Relaxed surfaces of CsSr3Nb8O16 (P21/m)

Miller indices refer to the conventional cell with roughly a = 5.1 Å, b = 5.9 Å, c = 26.1 Å, beta = 90.1°. A slab's termination, or an adsorbate's site, needn't be the most stable one. Unless it was free, the lattice is the bulk crystal's, which may come from another functional.

A (12-2) slab (10 Cs, 80 Nb, 160 O and 30 Sr atoms), relaxed in r2SCAN with the first 112 atoms held:
280
Lattice="11.796 0 0 2.9108 26.675 0 0 0 29.7759" pbc="T T F"
Nb 7.272 17.632 12.543
Nb 10.245 17.652 12.534
Nb 5.843 3.732 12.646
Nb 8.805 3.697 12.646
Nb 11.741 3.732 12.646
Nb 2.907 3.765 12.632
Nb 4.33 17.598 12.554
Nb 13.177 17.634 12.556
O 13.284 25.325 12.712
O 4.413 25.381 12.684
O 7.389 25.364 12.703
O 10.337 25.39 12.729
O 3.014 11.39 12.834
O 5.944 11.368 12.826
O 8.891 11.383 12.799
O 11.85 11.398 12.815
Sr 8.667 20.813 12.843
Sr 1.336 6.94 12.935
Sr 3.089 0.594 13.147
Cs 10.544 13.935 13.087
O 4.44 22.804 13.235
O 10.312 22.795 13.191
O 13.286 22.817 13.202
O 7.387 22.856 13.195
O 2.98 8.888 13.292
O 5.956 8.92 13.298
O 8.902 8.896 13.334
O 11.858 8.955 13.289
O 4.33 19.253 13.936
O 8.793 5.345 14.035
O 7.276 19.228 13.972
O 13.171 19.193 13.98
O 10.252 19.261 13.978
Sr 7.233 0.879 14.123
O 5.845 5.292 14.074
O 11.742 5.331 14.067
O 2.92 5.353 14.079
Cs 2.689 14.214 14.183
Sr 11.897 21.209 14.335
Sr 4.565 7.335 14.427
O 7.288 16.781 14.444
O 10.218 16.759 14.435
O 2.895 2.758 14.541
O 4.341 16.766 14.47
O 13.178 16.751 14.455
O 5.843 2.784 14.567
O 8.819 2.767 14.585
O 11.744 2.823 14.558
Nb 7.389 24.417 14.623
Nb 10.325 24.383 14.638
Nb 13.287 24.417 14.624
Nb 4.427 24.452 14.624
Nb 2.988 10.496 14.736
Nb 5.96 10.517 14.727
Nb 11.851 10.514 14.714
Nb 8.902 10.551 14.715
Nb 2.849 18.123 15.049
Nb 5.821 18.143 15.04
Nb 10.28 4.256 15.138
Nb 8.754 18.125 15.062
Nb 11.703 18.089 15.06
Nb 1.42 4.223 15.153
Nb 4.382 4.188 15.152
Nb 7.318 4.223 15.152
O 8.861 25.816 15.218
O 2.965 25.855 15.209
O 5.914 25.881 15.235
O 11.786 25.873 15.19
O 1.521 11.859 15.332
O 4.468 11.874 15.305
O 7.427 11.889 15.321
O 10.387 11.881 15.341
Sr 4.243 21.304 15.349
Sr 8.708 7.431 15.441
Cs 6.12 14.426 15.593
Sr 10.461 1.085 15.653
O 2.963 23.347 15.702
O 5.888 23.286 15.697
O 8.862 23.309 15.709
O 11.812 23.295 15.741
O 1.533 9.411 15.804
O 4.479 9.387 15.84
O 7.434 9.446 15.796
O 10.352 9.379 15.798
O 11.702 19.744 16.442
O 4.369 5.836 16.541
O 2.852 19.719 16.478
O 8.747 19.685 16.487
O 5.829 19.752 16.484
Sr 2.809 1.37 16.629
O 1.422 5.783 16.58
O 7.319 5.822 16.573
O 10.293 5.844 16.585
Cs 10.061 14.705 16.689
Sr 7.473 21.7 16.841
Sr 11.938 7.827 16.933
O 5.794 17.25 16.942
O 10.267 3.249 17.047
O 8.754 17.242 16.961
O 2.864 17.272 16.95
O 11.713 17.257 16.977
O 1.42 3.275 17.073
O 4.395 3.258 17.092
O 7.32 3.314 17.064
Nb 2.965 24.908 17.13
Nb 5.901 24.874 17.144
Nb 8.863 24.908 17.13
Nb 11.799 24.943 17.13
Nb 1.537 11.008 17.233
Nb 4.478 11.042 17.222
Nb 7.427 11.005 17.22
Nb 10.36 10.988 17.242
O 8.844 22.776 8.38
O 1.507 8.836 8.487
Cs 11.277 13.389 8.67
O 4.307 17.276 9.135
O 13.132 18.204 9.08
O 7.355 18.355 9.133
Sr 4.235 0.052 9.151
O 5.887 4.308 9.191
O 2.882 4.391 9.244
Sr 1.398 6.298 9.24
O 10.231 18.351 9.182
Sr 8.804 20.206 9.166
O 11.734 4.419 9.255
O 8.772 2.074 9.526
O 13.156 15.647 9.527
O 7.272 15.813 9.489
O 11.742 1.913 9.642
O 10.223 15.773 9.563
O 5.836 1.748 9.696
O 2.914 1.85 9.689
Nb 7.417 23.388 9.678
Nb 10.3 23.404 9.669
Nb 4.434 23.473 9.71
Nb 13.287 23.493 9.7
Nb 2.965 9.49 9.762
Nb 11.867 9.506 9.774
Nb 5.95 9.606 9.79
Nb 8.914 9.568 9.792
Nb 6.082 17.163 9.937
Nb 2.554 17.009 9.954
Nb 1.43 3.231 10.14
Nb 10.347 3.302 10.146
Nb 8.846 17.13 10.083
Nb 11.594 17.117 10.076
O 8.842 24.944 10.12
Nb 4.342 3.246 10.153
Nb 7.256 3.285 10.164
O 1.526 10.934 10.235
O 4.447 10.9 10.247
O 10.4 10.909 10.245
O 2.978 24.845 10.233
O 11.791 24.843 10.157
O 5.946 24.85 10.161
Sr 5.704 6.36 10.33
O 7.446 10.913 10.289
Sr 13.03 20.234 10.253
Sr 7.615 0.194 10.539
O 7.395 8.332 10.639
Cs 3.174 13.385 10.561
O 2.934 22.254 10.612
O 4.445 8.42 10.707
O 10.413 8.403 10.722
O 5.943 22.322 10.66
O 11.775 22.344 10.662
O 8.861 22.255 10.826
O 1.519 8.333 10.908
Sr 11.683 0.364 11.394
Cs 7.235 13.656 11.405
O 2.921 18.739 11.401
O 5.743 18.686 11.437
O 11.715 18.735 11.498
O 8.755 18.774 11.462
O 1.419 4.847 11.55
O 4.387 4.825 11.577
O 10.267 4.795 11.579
O 7.326 4.859 11.562
O 2.917 16.246 11.811
O 5.717 16.258 11.766
Sr 4.525 20.696 11.805
Sr 8.989 6.825 11.898
O 7.329 2.277 12.032
O 10.272 2.306 12.016
O 8.768 16.278 11.962
O 11.7 16.282 11.957
O 1.438 2.299 12.067
O 4.365 2.354 12.054
Nb 5.923 23.932 12.128
Nb 11.805 23.927 12.13
Nb 8.854 23.971 12.135
Nb 4.468 10.016 12.225
Nb 7.415 10.01 12.249
Nb 10.391 10.033 12.231
Nb 1.527 10.06 12.235
Nb 2.951 23.888 12.15
Nb 7.281 18.579 17.541
Nb 10.213 18.606 17.545
Nb 13.19 18.63 17.527
Nb 2.885 4.708 17.648
Nb 8.799 4.712 17.646
Nb 11.751 4.668 17.641
Nb 5.858 4.752 17.626
Nb 4.341 18.623 17.551
O 4.444 26.286 17.721
O 7.371 26.34 17.709
O 13.276 26.362 17.744
O 8.905 12.358 17.819
O 11.837 12.362 17.814
O 10.332 26.334 17.76
Sr 11.615 21.815 17.878
Sr 4.284 7.943 17.971
O 3.092 12.381 18.01
O 5.891 12.393 17.965
O 4.422 23.814 18.199
O 7.389 23.793 18.226
O 10.337 23.844 18.196
O 13.279 23.781 18.214
O 8.89 9.904 18.278
O 11.85 9.866 18.314
O 3.066 9.953 18.339
Sr 6.011 1.601 18.382
O 5.887 9.901 18.375
Cs 13.369 14.984 18.371
O 11.744 6.385 18.95
O 7.29 20.307 18.868
O 2.865 6.317 19.116
O 8.83 6.295 19.114
O 4.364 20.22 19.069
O 10.192 20.237 19.054
O 13.209 20.308 19.137
Sr 10.079 1.771 19.237
O 5.875 6.386 19.164
Cs 5.634 15.255 19.215
Sr 3.104 22.279 19.446
O 5.83 3.794 19.543
Sr 7.575 8.405 19.523
O 4.361 17.74 19.529
O 7.283 17.705 19.54
O 10.205 17.731 19.531
O 13.159 17.727 19.486
O 2.863 3.789 19.615
O 8.814 3.796 19.619
Nb 10.258 25.337 19.629
Nb 4.466 25.393 19.622
Nb 7.378 25.408 19.635
Nb 13.349 25.354 19.612
O 11.763 3.696 19.656
Nb 9.011 11.523 19.7
Nb 11.759 11.51 19.693
Nb 2.727 11.477 19.839
Nb 6.255 11.63 19.822
Nb 2.858 19.034 19.986
Nb 5.843 19.149 20.014
Nb 8.738 19.134 20.002
Nb 11.691 19.072 19.984
O 2.984 0.115 20.087
O 5.952 0.052 20.134
O 0.062 0.217 20.08
Nb 7.318 5.146 20.075
Nb 4.374 5.167 20.066
Nb 10.305 5.236 20.107
Nb 1.392 5.252 20.098
O 10.382 12.867 20.213
O 7.448 12.992 20.249
O 1.536 12.826 20.287
O 11.833 26.565 20.25
Sr 7.411 22.342 20.536
O 5.927 24.248 20.532
O 8.871 24.22 20.52
Sr 1.663 1.913 20.625
Sr 11.8 8.433 20.61
O 1.454 10.285 20.643
O 10.373 10.289 20.594
O 4.501 11.364 20.641
O 2.921 24.332 20.585
O 7.473 10.435 20.695
Cs 9.327 15.251 21.106
O 7.301 19.804 21.289
O 11.761 5.863 21.396

A (122) slab (10 Cs, 80 Nb, 160 O and 30 Sr atoms), relaxed in r2SCAN with the first 112 atoms held:
280
Lattice="11.796 0 0 -2.987 26.6666 0 0 0 30.4272" pbc="T T F"
Sr -0.139 3.819 13.136
O -1.567 26.007 13.053
O 1.382 26.022 13.087
O 4.357 25.999 13.097
O 7.282 26.061 13.093
O -0.083 13.321 13.239
O 2.864 13.345 13.221
O 5.794 13.328 13.204
O 8.754 13.313 13.219
Sr 4.243 17.684 13.253
Cs 1.697 10.731 13.399
Sr 5.999 24.039 13.454
O 1.446 1.919 13.6
O 4.371 1.864 13.573
O 7.318 1.928 13.556
O 10.268 1.903 13.581
Nb 3.004 6.95 13.622
Nb 5.937 6.925 13.635
Nb 8.909 6.947 13.634
Nb 0.055 6.983 13.637
O -0.094 15.827 13.679
O 2.852 15.791 13.703
O 5.829 15.819 13.721
O 8.747 15.755 13.698
Nb -1.471 20.804 13.751
Nb 1.491 20.841 13.75
Nb 7.389 20.841 13.75
Nb 4.427 20.873 13.764
Nb 2.907 0.436 14.156
Nb 5.843 0.468 14.17
Nb 8.805 0.504 14.169
Nb 11.741 0.468 14.17
O 1.505 5.49 14.199
O 4.482 5.518 14.217
O 7.428 5.482 14.241
O 10.383 5.554 14.222
Nb 7.279 14.326 14.283
Nb -1.575 14.362 14.286
Nb 1.397 14.384 14.285
Nb 4.33 14.359 14.298
O 2.963 19.444 14.347
O 5.888 19.389 14.32
O 8.862 19.406 14.339
O 0.016 19.381 14.364
Cs 5.637 10.578 14.521
Sr -1.652 23.936 14.466
Sr 3.091 3.625 14.668
O 1.54 7.981 14.716
O 4.47 7.964 14.7
O 7.417 7.988 14.681
O 10.376 7.995 14.701
Sr 7.473 17.489 14.784
O 8.861 21.914 14.828
O -0.01 21.977 14.823
O 2.965 21.954 14.834
O 5.914 21.968 14.867
Sr 7.233 3.332 15.643
O -0.066 25.512 15.604
O 5.805 25.52 15.56
O 8.754 25.535 15.594
O 2.859 25.574 15.6
O 1.371 12.841 15.711
O 4.331 12.826 15.726
O 7.29 12.834 15.746
O 10.237 12.858 15.728
Sr -0.18 17.197 15.76
Cs 9.069 10.244 15.907
Sr 1.576 23.552 15.961
O -0.053 1.377 16.08
O 2.894 1.441 16.063
O 5.844 1.416 16.088
O 8.818 1.432 16.107
Nb 1.513 6.438 16.142
Nb 4.485 6.46 16.141
Nb 7.427 6.496 16.144
Nb 10.376 6.463 16.129
O -1.571 15.304 16.21
O 1.405 15.332 16.228
O 4.324 15.268 16.205
O 7.279 15.34 16.186
Nb 5.901 20.317 16.258
Nb 0.003 20.386 16.271
Nb 2.965 20.354 16.257
Nb 8.863 20.354 16.257
Nb 4.382 0.017 16.676
O 0.058 5.031 16.724
O 3.004 4.995 16.748
O 8.878 5.003 16.706
O 5.959 5.066 16.729
Nb -1.567 26.648 16.677
Nb 4.331 26.648 16.677
Nb 7.293 26.615 16.663
Nb 2.856 13.839 16.79
Nb -0.093 13.872 16.805
Nb 5.797 13.875 16.793
Nb 8.77 13.896 16.792
O 1.465 18.902 16.827
O 4.439 18.919 16.846
O 7.388 18.894 16.871
O -1.46 18.957 16.854
Cs 1.214 10.091 17.028
Sr 5.72 23.449 16.973
Sr 10.463 3.138 17.175
O 0.046 7.476 17.207
O 2.993 7.501 17.188
O 5.952 7.508 17.208
O 8.912 7.494 17.223
Sr 3.049 17.002 17.291
O 4.437 21.427 17.335
O -1.458 21.466 17.341
O 7.362 21.49 17.33
O 1.49 21.481 17.374
Cs -1.295 12.078 7.516
O 2.836 14.348 8.209
O 8.781 14.177 8.304
O -0.099 14.345 8.316
Sr 1.238 18.48 8.273
O 5.79 14.068 8.465
O 5.772 16.491 8.776
O 8.721 16.607 8.752
O 2.84 16.797 8.834
Nb 7.406 21.739 8.825
Nb -1.461 21.755 8.827
Nb 1.511 21.804 8.841
Nb 4.438 21.784 8.835
O -0.086 16.759 8.909
Nb 4.26 15.152 9.129
Nb 7.35 15.166 9.138
O 2.951 20.308 9.2
Nb -1.556 15.332 9.252
Nb 1.365 15.312 9.279
O 0.036 20.367 9.303
O 5.924 20.362 9.296
O 8.884 20.394 9.362
Sr 7.127 25.047 9.562
Cs 5.606 11.534 9.73
Sr 4.606 18.316 9.717
O 8.843 23.001 9.707
O 0.025 22.911 9.775
O 2.988 22.859 9.833
O 5.932 22.91 9.781
Sr 8.637 18.163 10.498
Sr 4.222 4.124 10.644
O 1.393 13.814 10.71
O 7.23 13.82 10.717
O 10.214 13.827 10.693
O 4.377 13.86 10.711
O 8.749 26.435 10.696
O 5.803 26.452 10.744
O -0.093 26.594 10.725
O 2.842 26.603 10.7
Sr -1.323 24.608 10.925
O 7.24 16.227 11.136
O -0.07 2.306 11.227
O 8.787 2.275 11.189
O 5.837 2.448 11.226
Nb 1.513 7.389 11.196
Nb 10.376 7.387 11.207
Nb 4.499 7.479 11.204
Nb 7.421 7.451 11.198
O 1.383 16.228 11.202
O -1.589 16.291 11.202
O 4.365 16.276 11.184
Nb 0.025 21.316 11.245
Nb 5.923 21.315 11.245
O 2.898 2.398 11.258
Nb 2.962 21.25 11.258
Nb 8.859 21.367 11.278
O 5.925 5.988 11.529
Nb 7.321 0.928 11.644
O 3.034 6.038 11.606
O 8.889 6.03 11.632
Nb 1.418 1.01 11.664
Nb 4.363 0.975 11.68
Nb 10.266 0.953 11.676
O 0.056 6.023 11.706
Sr 2.783 24.497 11.726
Cs 10.034 11.237 11.825
Nb -0.092 14.813 11.778
Nb 2.852 14.849 11.78
Nb 5.818 14.857 11.841
Nb 8.735 14.852 11.785
O -1.487 19.895 11.807
O 1.485 19.885 11.841
O 7.406 19.939 11.829
O 4.451 19.859 11.851
Sr 7.552 4.043 12.122
O 0.049 8.527 12.073
O 3 8.512 12.102
O 8.898 8.501 12.126
O 5.964 8.515 12.169
Sr 0.049 17.958 12.236
O -1.45 22.449 12.346
O 1.51 22.383 12.292
O 4.419 22.436 12.294
O 7.389 22.432 12.32
O 1.374 25.039 18.081
O -1.587 25.106 18.135
O 4.33 25.057 18.107
O 7.3 25.052 18.133
Sr 2.861 2.864 18.192
O -0.09 12.309 18.325
O 5.808 12.32 18.301
O 8.742 12.306 18.258
Sr 7.155 16.778 18.305
O 2.861 12.295 18.354
O 1.425 0.937 18.586
O 4.397 0.927 18.621
O 7.301 0.882 18.598
O 10.255 0.962 18.576
Nb 0.058 5.973 18.648
Nb 3.003 6.009 18.649
Nb 5.971 5.97 18.642
Nb 8.889 5.965 18.586
Cs 4.673 9.585 18.602
O 2.854 14.799 18.721
Nb -1.452 19.847 18.747
Sr 8.937 22.991 18.701
O -0.124 14.784 18.821
O 5.817 14.792 18.795
Nb 1.493 19.811 18.763
Nb 4.441 19.869 18.751
Nb 7.385 19.894 18.783
O 8.781 14.833 18.898
Nb 2.861 26.121 19.149
O 4.499 4.53 19.225
O 10.341 4.546 19.243
O 1.527 4.593 19.225
Nb 10.208 13.343 19.224
Nb 1.397 13.433 19.231
Nb 4.33 13.435 19.22
Nb 7.286 13.371 19.23
O 0.012 18.424 19.169
O 8.869 18.373 19.201
O 2.98 18.516 19.2
O 5.919 18.547 19.238
Nb -0.102 26.173 19.182
Nb 5.796 26.174 19.183
Nb 8.758 26.239 19.169
O 7.466 4.595 19.291
Sr 1.247 22.881 19.503
O 1.517 7.008 19.717
O 4.492 6.994 19.734
O 7.476 7.002 19.71
O 10.33 6.962 19.716
O 0.017 20.894 19.702
O 8.878 20.886 19.728
O 5.916 21.036 19.684
O 2.971 21.053 19.731
Sr -1.311 16.698 19.783
Sr 6.07 2.659 19.93
O 5.787 24.578 20.646
O 8.731 24.63 20.594
Sr 10.101 2.506 20.71
Cs 9.101 9.288 20.697
O 2.877 24.488 20.721
O -0.102 24.578 20.652
Sr 4.592 22.441 20.866
O 5.822 0.428 21.065
O 2.874 0.455 21.124
O 8.782 0.459 21.131
Nb 1.546 5.509 21.149
O -0.04 0.514 21.227
Nb 4.467 5.489 21.175
Nb 7.356 5.655 21.289
Nb 10.446 5.67 21.298
O 2.996 4.063 21.519
O 0.07 4.024 21.593
Nb -1.588 25.684 21.587
Nb 1.384 25.733 21.6
Nb 4.313 25.749 21.602
Nb 7.282 25.704 21.592
O 5.985 4.215 21.675
O 8.934 4.331 21.651
O 8.916 6.754 21.963
O 3.01 6.477 22.111
O 5.925 6.645 22.123
Sr 1.673 2.341 22.154
O 0.074 6.474 22.218
Cs 4.206 8.744 22.911

A (121) slab (10 Cs, 80 Nb, 160 O and 30 Sr atoms), relaxed in r2SCAN:
280
Lattice="11.796 0 0 4.3854 26.2993 0 0 0 29.5051" pbc="T T F"
Sr 8.678 5.314 8.27
Nb 8.938 8.706 8.34
Nb 11.858 8.677 8.338
Nb 3.022 8.671 8.357
Nb 5.961 8.677 8.353
O 12.073 23.71 8.45
Cs 2.571 12.73 8.641
O 10.34 1.116 8.703
O 7.382 0.904 8.817
O 4.379 0.974 8.771
O 1.429 3.292 8.775
O 10.382 7.23 8.796
O 7.451 7.323 8.848
Sr 10.144 25.354 8.773
O 4.415 3.492 8.908
O 7.356 3.539 8.925
O 1.555 7.321 8.887
O 10.296 3.707 8.976
O 4.497 7.354 8.958
O 4.487 9.886 9.119
O 13.334 9.851 9.142
O 7.449 9.84 9.16
O 10.405 9.807 9.203
Sr 13.643 25.421 9.376
Sr 12.109 5.336 9.549
Nb 3.02 2.186 9.561
Nb 5.889 2.212 9.552
Nb 11.687 2.205 9.591
Nb 8.804 2.261 9.588
Sr 8.57 18.914 9.716
Nb 11.651 22.444 9.785
Nb 5.896 22.214 9.9
Nb 8.762 22.306 9.949
Nb 14.803 22.209 9.957
O 7.286 14.776 10.221
O 10.208 14.841 10.155
O 4.312 14.6 10.278
O 13.16 14.602 10.304
O 13.192 20.993 10.254
Sr 4.349 5.272 10.426
Cs 6.096 12.205 10.395
O 4.313 17.047 10.432
O 10.262 20.884 10.365
O 13.164 17.072 10.459
O 7.272 17.235 10.54
O 10.199 17.334 10.494
O 7.337 20.857 10.531
O 4.405 20.902 10.577
O 4.414 23.465 10.731
Nb 1.549 8.429 10.807
Nb 7.439 8.41 10.8
Nb 10.379 8.369 10.813
Nb 4.491 8.483 10.824
O 7.329 23.504 10.78
O 13.354 23.47 10.811
O 10.257 23.553 10.819
Nb 2.848 15.751 11.016
Nb 5.812 15.81 11.021
Nb 11.682 15.788 11.022
O 2.914 0.849 11.138
O 5.863 0.787 11.126
O 8.856 0.823 11.14
O 11.78 0.856 11.132
Cs 10.035 12.186 11.051
Nb 8.745 15.868 11.067
Sr 11.94 18.985 11.08
O 2.946 3.381 11.291
O 5.892 3.367 11.344
O 11.782 3.415 11.311
O 8.804 3.328 11.374
O 5.942 7.029 11.486
O 8.905 7.026 11.494
O 11.874 7.005 11.51
O 3.029 7.095 11.481
O 8.915 9.523 11.733
O 11.844 9.545 11.72
Sr 5.836 25.215 11.665
O 3.004 9.579 11.758
O 5.984 9.556 11.774
Sr 4.232 18.786 11.98
Nb 4.4 2.026 12.097
Nb 7.354 1.974 12.089
Nb 10.295 2.021 12.108
Nb 1.468 2.073 12.081
Sr 7.485 5.2 12.239
Nb 13.231 22.022 12.333
Nb 4.4 22.038 12.386
Nb 7.35 22.009 12.371
Nb 10.29 21.981 12.364
O 5.778 14.489 12.644
O 8.763 14.47 12.638
O 2.855 14.518 12.691
O 11.703 14.513 12.652
Sr 10.118 25.19 12.696
Cs 13.396 11.953 12.818
O 11.709 17.01 12.835
O 8.736 16.928 12.899
O 2.866 16.966 12.863
O 5.789 16.982 12.88
O 14.703 20.675 13.036
O 5.851 20.63 13.066
O 8.827 20.641 13.073
O 11.785 20.633 13.061
Sr 11.678 5.029 13.207
Nb 3.017 8.172 13.329
Nb 8.912 8.176 13.335
Nb 11.862 8.203 13.333
O 5.87 23.249 13.346
O 8.834 23.191 13.314
O 11.757 23.25 13.289
O 14.714 23.198 13.312
Nb 5.95 8.165 13.35
O 1.444 0.578 13.647
Nb 7.266 15.576 13.619
Nb 10.221 15.628 13.614
Nb 13.192 15.664 13.635
O 4.39 0.6 13.682
O 7.365 0.558 13.688
O 10.313 0.634 13.692
Nb 4.316 15.635 13.655
Sr 7.41 18.757 13.684
O 4.398 3.137 13.897
O 1.483 3.2 13.909
O 7.342 3.193 13.867
O 10.299 3.176 13.894
O 1.52 6.777 14.05
O 4.498 6.82 14.071
O 7.437 6.791 14.113
O 10.382 6.848 14.057
Cs 5.581 11.898 14.214
Sr 13.376 24.959 14.198
O 4.469 9.304 14.291
O 7.429 9.339 14.272
O 10.387 9.33 14.276
O 13.345 9.311 14.308
Nb 2.934 1.782 14.62
Nb 5.87 1.814 14.625
Nb 8.837 1.847 14.616
Nb 11.782 1.831 14.633
Sr 11.583 18.585 14.713
Sr 3.124 5.01 14.793
Nb 5.87 21.748 14.89
Nb 8.836 21.781 14.88
Nb 11.772 21.813 14.886
Nb 14.721 21.764 14.872
O 4.319 14.264 15.23
O 7.278 14.256 15.233
O 10.238 14.291 15.214
O 13.157 14.284 15.198
Cs 9.125 11.697 15.291
Sr 5.716 24.935 15.307
O 4.324 16.746 15.448
O 7.27 16.804 15.392
O 10.208 16.775 15.434
O 13.187 16.818 15.456
O 4.408 20.419 15.611
O 7.364 20.402 15.638
O 13.223 20.394 15.596
O 10.308 20.458 15.608
Sr 7.296 4.838 15.821
O 4.394 22.96 15.813
O 7.342 23.037 15.817
O 10.317 22.995 15.823
Nb 1.515 7.931 15.87
Nb 4.486 7.967 15.891
Nb 7.44 8.019 15.886
Nb 10.39 7.96 15.85
O 13.262 23.017 15.858
O 2.949 0.345 16.216
O 8.836 0.345 16.159
O 5.873 0.403 16.191
O 11.789 0.397 16.193
Nb 2.845 15.392 16.172
Nb 5.794 15.419 16.171
Nb 8.756 15.43 16.155
Nb 11.69 15.423 16.176
Sr 14.824 18.566 16.298
O 2.921 2.962 16.444
O 5.88 2.953 16.432
O 8.856 2.965 16.439
O 11.8 2.92 16.469
O 8.918 6.613 16.625
O 11.84 6.629 16.642
O 5.97 6.667 16.606
O 2.997 6.585 16.671
Cs 13.106 11.642 16.687
O 11.851 9.077 16.814
Sr 8.974 24.704 16.809
O 3.003 9.082 16.854
O 5.943 9.125 16.868
O 8.928 9.105 16.861
Nb 4.416 1.614 17.141
Nb 7.357 1.586 17.134
Nb 10.306 1.557 17.119
Nb 1.476 1.572 17.172
Sr 7.221 18.395 17.266
Nb 13.238 21.522 17.425
Nb 4.411 21.574 17.397
Nb 7.352 21.621 17.416
Nb 10.306 21.568 17.408
Sr 10.474 4.809 17.525
O 8.722 14.039 17.731
O 11.702 14.016 17.747
O 2.863 14.05 17.785
O 5.792 14.072 17.772
Sr 13.256 24.679 17.84
O 11.677 16.5 18.025
O 2.832 16.59 17.995
O 5.802 16.569 18.011
O 8.764 16.566 18.019
O 5.902 20.267 18.131
O 8.815 20.227 18.161
O 11.761 20.214 18.214
O 14.721 20.18 18.195
Sr 2.767 4.609 18.425
Nb 5.962 7.727 18.438
O 11.793 22.745 18.367
O 14.722 22.739 18.373
O 5.851 22.771 18.365
O 8.844 22.808 18.379
Nb 3.025 7.806 18.483
Nb 8.895 7.785 18.484
Nb 11.858 7.843 18.489
Cs 4.672 11.408 18.455
O 4.449 0.042 18.686
O 1.353 0.124 18.694
O 7.378 0.091 18.725
Nb 10.215 15.112 18.681
Nb 4.327 15.226 18.692
Nb 7.267 15.185 18.705
Nb 13.158 15.165 18.698
O 10.293 0.13 18.774
O 10.301 2.693 18.928
O 7.37 2.737 18.974
O 4.507 6.261 19.012
O 7.434 6.36 18.965
O 1.542 6.523 19.047
O 4.444 2.71 19.14
O 10.394 6.548 19.073
Cs 8.611 11.39 19.111
Sr 10.357 18.323 19.079
O 1.546 8.993 19.201
O 10.394 8.994 19.227
O 1.514 2.602 19.251
O 7.421 8.819 19.284
O 4.498 8.754 19.35
Nb 11.699 1.386 19.549
Nb 5.944 1.289 19.556
Nb 8.811 1.38 19.606
Nb 3.055 1.151 19.72
Sr 6.137 4.68 19.79
Nb 5.902 21.334 19.917
Nb 11.687 21.409 19.944
Nb 14.815 21.39 19.915
Sr 14.394 18.259 19.956
Nb 8.817 21.383 19.953
Sr 5.448 24.473 20.13
O 4.301 13.788 20.302
O 7.258 13.755 20.346
O 10.219 13.708 20.386
O 13.168 13.743 20.363
O 10.209 16.241 20.547
O 4.41 19.888 20.529
O 13.151 16.274 20.618
O 7.35 20.056 20.58
O 10.291 20.102 20.597
O 7.256 16.272 20.657
O 4.324 16.365 20.709
O 13.277 20.303 20.73
O 10.327 22.621 20.734
O 7.324 22.691 20.688
Sr 8.948 24.54 20.732
O 4.367 22.478 20.802
Cs 12.136 10.865 20.864
Nb 11.684 14.924 21.148
O 7.019 26.184 21.055
Nb 2.849 14.918 21.167
Nb 5.769 14.888 21.165
Nb 8.746 14.918 21.152
Sr 6.029 18.281 21.236
